Relaxed surfaces of CaCu3Mn2Ru2O12 (Pn-3)

Miller indices refer to the conventional cell with roughly a = 7.3 Å. A slab's termination, or an adsorbate's site, needn't be the most stable one. Unless it was free, the lattice is the bulk crystal's, which may come from another functional.

A (100) slab (4 Ca, 12 Cu, 8 Mn, 48 O and 8 Ru atoms, net moment 18 μB), relaxed in r2SCAN with the first 28 atoms held:
80
Lattice="7.3192 0 0 0 7.3192 0 0 0 28.3909" pbc="T T F"
O 0.401 5.514 12.487
O 3.259 5.464 12.487
O 1.805 0.537 12.624
O 1.855 3.122 12.624
Mn 0 0 13.024
Ru 3.66 0 13.024
Ru 0 3.66 13.024
Mn 3.66 3.66 13.024
O 5.464 4.197 13.425
O 5.514 6.782 13.425
O 6.919 1.805 13.562
O 4.06 1.855 13.562
O 3.122 4.06 14.829
O 0.537 6.919 14.829
Ca 1.83 1.83 14.854
Cu 5.489 1.83 14.854
O 0.537 4.06 14.879
Cu 1.83 5.489 14.854
Cu 5.489 5.489 14.854
O 3.122 6.919 14.879
O 4.06 1.805 16.147
O 6.919 1.855 16.147
O 5.514 4.197 16.284
O 5.464 6.782 16.284
Ru 0 0 16.684
Mn 3.66 0 16.684
Mn 0 3.66 16.684
Ru 3.66 3.66 16.684
Ca 1.818 1.755 7.485
O 2.991 4.071 7.546
Cu 1.774 5.498 7.522
O 0.415 6.831 7.509
O 0.402 4.2 7.563
O 2.984 6.902 7.598
Cu 6.275 5.504 7.789
Cu 5.469 1.742 8.284
O 3.722 1.793 8.626
O 7.225 1.888 8.663
O 5.432 6.916 8.797
O 5.514 4.177 8.943
Ru 3.576 3.715 9.288
Mn 3.567 7.269 9.27
Ru 0.059 0.015 9.407
Mn 0.039 3.68 9.375
O 1.854 0.51 9.835
O 1.791 3.193 9.829
O 3.293 5.522 9.927
O 0.358 5.484 9.975
O 4.17 0.396 11.147
O 6.754 0.421 11.24
Cu 1.864 1.837 11.216
Cu 5.456 1.829 11.209
O 4.17 3.24 11.214
O 6.783 3.238 11.154
Cu 1.832 5.487 11.217
Ca 5.452 5.481 11.193
O 1.854 0.546 17.087
O 1.805 3.114 17.087
O 0.4 5.463 17.295
O 3.259 5.514 17.294
O 4.199 0.43 18.513
O 6.756 0.417 18.457
Cu 5.49 1.829 18.476
O 4.224 3.241 18.456
O 6.781 3.226 18.512
Cu 1.83 1.829 18.564
Ca 5.49 5.49 18.632
Cu 1.83 5.489 18.668
O 1.824 0.453 19.917
O 1.836 3.206 19.918
O 0.374 5.497 19.99
O 3.287 5.48 19.99
Ru 3.725 0.097 20.308
Mn 7.29 0.075 20.346
Mn 3.69 3.584 20.345
Ru 7.255 3.562 20.308
O 5.468 4.076 20.704
O 5.512 6.902 20.705
O 3.957 1.841 20.897
O 7.022 1.819 20.897

A (100) slab (4 Ca, 12 Cu, 8 Mn, 48 O and 8 Ru atoms, net moment 21.9 μB), relaxed in r2SCAN with the first 32 atoms held:
80
Lattice="7.3192 0 0 0 7.3192 0 0 0 29.7084" pbc="T T F"
O 0.401 5.514 12.487
O 3.259 5.464 12.487
O 1.805 0.537 12.624
O 1.855 3.122 12.624
Mn 0 0 13.024
Ru 3.66 0 13.024
Ru 0 3.66 13.024
Mn 3.66 3.66 13.024
O 5.464 4.197 13.425
O 5.514 6.782 13.425
O 6.919 1.805 13.562
O 4.06 1.855 13.562
O 3.122 4.06 14.829
O 0.537 6.919 14.829
Ca 1.83 1.83 14.854
Cu 5.489 1.83 14.854
O 0.537 4.06 14.879
Cu 1.83 5.489 14.854
Cu 5.489 5.489 14.854
O 3.122 6.919 14.879
O 4.06 1.805 16.147
O 6.919 1.855 16.147
O 5.514 4.197 16.284
O 5.464 6.782 16.284
Ru 0 0 16.684
Mn 3.66 0 16.684
Mn 0 3.66 16.684
Ru 3.66 3.66 16.684
O 1.855 0.537 17.085
O 1.805 3.122 17.085
O 0.401 5.464 17.221
O 3.259 5.514 17.221
Ca 1.977 1.556 7.385
O 2.65 3.884 7.514
Cu 1.87 5.545 7.46
O 3.33 6.778 7.542
O 0.651 6.903 7.485
Cu 4.831 5.538 7.794
Cu 5.538 1.877 8.307
O 0.033 1.965 8.459
O 5.539 3.978 8.599
O 3.772 1.803 8.674
O 5.538 7.16 8.733
Mn 0.044 3.685 9.337
Ru 3.502 3.674 9.32
Ru 0.106 7.316 9.286
Mn 3.642 7.31 9.375
O 1.895 0.516 9.785
O 1.777 3.236 9.942
O 0.36 5.491 9.86
O 3.363 5.525 9.947
O 4.21 0.403 11.143
O 6.81 0.433 11.178
Cu 1.826 1.826 11.226
Cu 5.49 1.836 11.213
O 4.203 3.257 11.186
O 6.739 3.275 11.22
Cu 1.833 5.495 11.197
Ca 5.498 5.482 11.286
O 6.756 0.415 18.435
O 6.825 3.267 18.415
O 4.206 0.495 18.501
Cu 5.535 1.89 18.476
O 4.222 3.258 18.452
Cu 1.764 1.843 18.568
Ca 5.572 5.42 18.624
Cu 1.837 5.461 18.623
O 1.806 0.479 19.937
O 1.796 3.261 19.867
O 0.368 5.504 19.925
O 3.299 5.502 19.945
Ru 3.731 0.112 20.278
Mn 7.287 0.098 20.316
Mn 3.706 3.594 20.341
O 5.534 4.134 20.615
O 6.87 1.868 20.75
Ru 0.057 3.658 20.682
O 5.499 6.922 20.69
O 3.922 1.863 20.889
O 0.549 3.941 22.242

A (110) slab (4 Ca, 12 Cu, 8 Mn, 48 O and 8 Ru atoms, net moment 19.9 μB), relaxed in r2SCAN with the first 32 atoms held:
80
Lattice="7.3192 0 0 0 10.3509 0 0 0 24.7432" pbc="T T F"
O 1.805 4.512 10.933
O 5.514 9.688 10.933
Mn 0 0 11.029
Ru 3.66 0 11.029
Cu 1.83 2.588 11.029
Cu 5.489 2.588 11.029
Mn 0 5.175 11.029
Ru 3.66 5.175 11.029
Cu 1.83 7.763 11.029
Cu 5.489 7.763 11.029
O 1.805 0.663 11.126
O 5.514 5.839 11.126
O 6.782 3.616 12.022
O 0.537 8.792 12.022
O 4.197 3.581 12.058
O 3.122 8.756 12.058
O 4.06 0.932 12.721
O 6.919 0.896 12.685
O 0.401 6.072 12.685
O 3.259 6.107 12.721
O 1.855 2.491 12.954
O 5.464 7.666 12.954
Ca 1.83 0 13.617
Cu 5.489 0 13.617
Ru 0 2.588 13.617
Mn 3.66 2.588 13.617
Cu 1.83 5.175 13.617
Ca 5.489 5.175 13.617
Ru 0 7.763 13.617
Mn 3.66 7.763 13.617
O 5.464 2.684 14.28
O 1.855 7.86 14.28
O 0.441 1.011 7.513
O 6.878 6.187 7.513
O 3.305 0.987 7.605
O 4.015 6.163 7.605
O 5.478 2.423 7.825
O 1.841 7.598 7.825
Cu 1.855 0.064 8.378
Cu 5.465 5.239 8.378
Ca 5.409 0.079 8.487
Mn 3.696 2.505 8.479
Ru 7.275 2.499 8.472
Ca 1.91 5.254 8.487
Ru 0.044 7.674 8.472
Mn 3.623 7.68 8.479
O 1.84 2.834 8.965
O 5.479 8.009 8.965
O 4.06 4.253 9.309
O 6.926 4.347 9.286
O 3.26 9.428 9.309
O 0.393 9.522 9.286
O 4.228 1.555 10.08
O 6.811 1.629 10.07
O 3.091 6.73 10.08
O 0.508 6.805 10.07
O 0.401 4.255 14.467
O 3.265 4.317 14.501
O 6.918 9.43 14.467
O 4.054 9.492 14.501
O 0.531 1.487 15.199
O 3.142 1.643 15.235
O 6.788 6.663 15.199
O 4.177 6.819 15.235
Cu 1.756 2.556 16.2
Mn 0.013 5.058 16.216
Ru 3.501 5.098 16.195
Cu 5.563 7.731 16.2
Mn 7.306 10.233 16.216
Ru 3.818 10.273 16.195
Cu 5.721 2.675 16.261
O 5.419 4.575 16.316
Cu 1.598 7.85 16.261
O 1.9 9.75 16.316
O 5.573 0.755 16.482
O 1.746 5.931 16.482
O 0.295 3.442 17.002
O 7.024 8.617 17.002
O 3.01 3.608 17.113
O 4.309 8.784 17.113

A (111) slab (6 Ca, 18 Cu, 12 Mn, 72 O and 12 Ru atoms, net moment 30 μB), relaxed in r2SCAN with the first 44 atoms held:
120
Lattice="10.3509 0 0 5.1755 8.9642 0 0 0 27.6972" pbc="T T F"
Mn 5.175 2.988 11.736
Mn 10.351 2.988 11.736
Mn 7.763 7.47 11.736
Mn 12.939 7.47 11.736
O 7.86 0.362 12.236
O 1.559 1.976 12.236
O 6.107 6.626 12.236
O 11.014 4.518 12.699
O 8.756 6.131 12.699
O 11.283 7.28 12.699
Ca 0 0 12.792
Cu 5.175 0 12.792
Cu 2.588 4.482 12.792
Cu 7.763 4.482 12.792
O 4.279 1.705 12.857
O 6.735 2.853 12.857
O 4.512 4.406 12.857
O 9.455 2.359 13.319
O 13.932 7.009 13.319
O 7.666 8.561 13.319
Ru 2.588 1.494 13.849
Ru 7.763 1.494 13.849
Ru 5.175 5.976 13.849
Ru 10.351 5.976 13.849
O 6.072 0.629 14.378
O 2.684 3.391 14.378
O 6.77 4.944 14.378
O 8.792 0.135 14.841
O 0.896 1.283 14.841
O 5.839 7.546 14.841
Ca 5.175 2.988 14.905
Cu 10.351 2.988 14.905
Cu 7.763 7.47 14.905
Cu 12.939 7.47 14.905
O 9.419 4.673 14.998
O 11.946 5.821 14.998
O 9.688 7.435 14.998
O 3.616 1.012 15.461
O 7.666 2.626 15.461
O 4.244 5.327 15.461
Mn 0 0 15.961
Mn 5.175 0 15.961
Mn 2.588 4.482 15.961
Mn 7.763 4.482 15.961
Mn 7.651 1.138 7.865
Mn 2.307 1.706 7.876
O 5.834 0.906 7.983
O 2.912 3.423 8.017
O 6.738 4.782 8.108
O 10.861 1.419 8.251
O 13.991 8.722 8.307
O 6.103 7.759 8.383
Cu 7.856 7.446 8.643
O 9.69 7.523 8.602
Cu 10.192 3.097 8.705
Ca 5.18 3.169 8.688
O 9.374 4.701 8.653
O 11.962 5.742 8.654
Cu 12.949 7.247 8.682
O 3.472 0.943 9.141
O 7.796 2.578 9.093
O 4.231 5.396 9.159
Ru 5.116 0.029 9.55
Ru 7.764 4.486 9.545
Ru 5.199 8.904 9.499
Ru 2.647 4.523 9.594
O 11.915 7.982 10.12
O 11.29 3.59 10.187
O 7.87 6.35 10.182
Ca 10.357 5.985 10.46
O 5.841 1.617 10.63
Cu 2.588 1.478 10.743
Cu 7.783 1.531 10.73
O 3.645 3.1 10.662
O 6.055 4.263 10.665
Cu 5.172 5.971 10.681
O 14.626 7.649 10.736
O 9.695 1.429 10.757
O 6.73 8.833 10.781
O 12.832 5.63 11.247
O 9.404 8.325 11.236
O 8.816 3.957 11.267
O 11.311 3.694 16.425
O 7.855 6.299 16.445
O 11.89 7.927 16.484
O 5.856 1.521 16.909
O 3.573 3.149 16.916
O 6.096 4.242 16.885
Ca 10.358 5.964 16.927
O 9.696 1.42 17.031
Cu 2.577 1.512 17.037
Cu 7.769 1.5 17.004
Cu 5.207 5.943 16.956
O 14.669 7.688 17.076
O 6.722 8.839 17.084
O 8.783 4.045 17.494
O 12.862 5.616 17.562
O 9.432 8.216 17.578
Ru 10.349 2.963 18.113
Ru 12.982 7.593 18.135
Ru 5.189 2.906 18.192
Ru 7.701 7.471 18.177
O 7.832 0.421 18.517
O 1.614 2.106 18.558
O 6.125 6.392 18.56
Cu 2.466 4.248 18.919
Cu 5.218 0.004 19.044
Cu 7.736 4.444 19.048
Ca 10.361 0.202 19.098
O 10.996 4.513 19.125
O 4.391 1.577 19.163
O 6.669 3.023 19.258
O 8.61 6.089 19.266
O 11.385 7.417 19.281
O 4.268 4.173 19.358
O 9.521 2.33 19.57
O 7.383 8.453 19.638
O 14.051 7.314 19.724
Mn 4.823 5.894 19.805
Mn 10.328 6.048 20.033
